Relaxed crystal structures

Hf2Co3Ni (R-3m), relaxed in r2SCAN:
{"group": "R-3m", "cell": {"a": 4.797, "c": 12.335}, "sites": [["Hf", "6c", 0, 0, 0.3798], ["Co", "9d", 0.5, 0, 0.5], ["Ni", "3a", 0, 0, 0]]}

Fe2NiSi (F-43m), relaxed in r2SCAN:
{"group": "F-43m", "cell": {"a": 5.624}, "sites": [["Si", "4a", 0, 0, 0], ["Fe", "4b", 0.5, 0.5, 0.5], ["Fe", "4c", 0.25, 0.25, 0.25], ["Ni", "4d", 0.75, 0.75, 0.75]]}

MnCoNiSi (F-43m), relaxed in r2SCAN:
{"group": "F-43m", "cell": {"a": 5.672}, "sites": [["Si", "4a", 0, 0, 0], ["Mn", "4b", 0.5, 0.5, 0.5], ["Co", "4c", 0.25, 0.25, 0.25], ["Ni", "4d", 0.75, 0.75, 0.75]]}

Fe3Co2NiSi2 (P-4m2), relaxed in r2SCAN:
{"group": "P-4m2", "cell": {"a": 3.957, "c": 5.645}, "sites": [["Co", "1a", 0, 0, 0], ["Co", "1c", 0.5, 0.5, 0.5], ["Fe", "1b", 0.5, 0.5, 0], ["Ni", "1d", 0, 0, 0.5], ["Fe", "2g", 0, 0.5, 0.2439], ["Si", "2g", 0, 0.5, 0.7503]]}

FeCoNiGa (F-43m), relaxed in r2SCAN:
{"group": "F-43m", "cell": {"a": 5.727}, "sites": [["Ga", "4a", 0, 0, 0], ["Fe", "4b", 0.5, 0.5, 0.5], ["Co", "4c", 0.25, 0.25, 0.25], ["Ni", "4d", 0.75, 0.75, 0.75]]}

Fe2Co3NiGaSi (R3m), relaxed in r2SCAN:
{"group": "R3m", "cell": {"a": 4.005, "c": 19.637}, "sites": [["Ga", "3a", 0, 0, 0], ["Co", "3a", 0, 0, 0.1267], ["Fe", "3a", 0, 0, 0.2496], ["Ni", "3a", 0, 0, 0.3788], ["Si", "3a", 0, 0, 0.5018], ["Co", "3a", 0, 0, 0.624], ["Fe", "3a", 0, 0, 0.7516], ["Co", "3a", 0, 0, 0.8731]]}

Fe2Co3NiAlSi (R3m), relaxed in r2SCAN:
{"group": "R3m", "cell": {"a": 4.002, "c": 19.602}, "sites": [["Al", "3a", 0, 0, 0], ["Co", "3a", 0, 0, 0.1265], ["Fe", "3a", 0, 0, 0.25], ["Ni", "3a", 0, 0, 0.3783], ["Si", "3a", 0, 0, 0.5017], ["Co", "3a", 0, 0, 0.6243], ["Fe", "3a", 0, 0, 0.7511], ["Co", "3a", 0, 0, 0.8733]]}

Fe3Co2NiSi2 (Amm2), relaxed in r2SCAN:
{"group": "Amm2", "cell": {"a": 4.106, "b": 4.997, "c": 8.705}, "sites": [["Si", "2a", 0, 0, 0], ["Ni", "2a", 0, 0, 0.4911], ["Fe", "4d", 0, 0.2588, 0.2465], ["Si", "2b", 0.5, 0, 0.3468], ["Fe", "2b", 0.5, 0, 0.84], ["Co", "4e", 0.5, 0.2573, 0.5906]]}

Fe3Co2NiSi2 (R3m), relaxed in r2SCAN:
{"group": "R3m", "cell": {"a": 3.97, "c": 19.462}, "sites": [["Si", "3a", 0, 0, 0], ["Co", "3a", 0, 0, 0.1261], ["Fe", "3a", 0, 0, 0.2519], ["Co", "3a", 0, 0, 0.3764], ["Si", "3a", 0, 0, 0.4999], ["Fe", "3a", 0, 0, 0.6239], ["Fe", "3a", 0, 0, 0.7479], ["Ni", "3a", 0, 0, 0.8731]]}

Fe3Co2NiSi2 (P42/mcm), relaxed in r2SCAN:
{"group": "P4_2/mcm", "cell": {"a": 5.581, "c": 5.672}, "sites": [["Fe", "2b", 0, 0, 0.25], ["Fe", "4i", 0.2448, 0.2448, 0], ["Co", "4e", 0, 0.5, 0.25], ["Ni", "2d", 0.5, 0.5, 0.25], ["Si", "4j", 0.25, 0.25, 0.5]]}
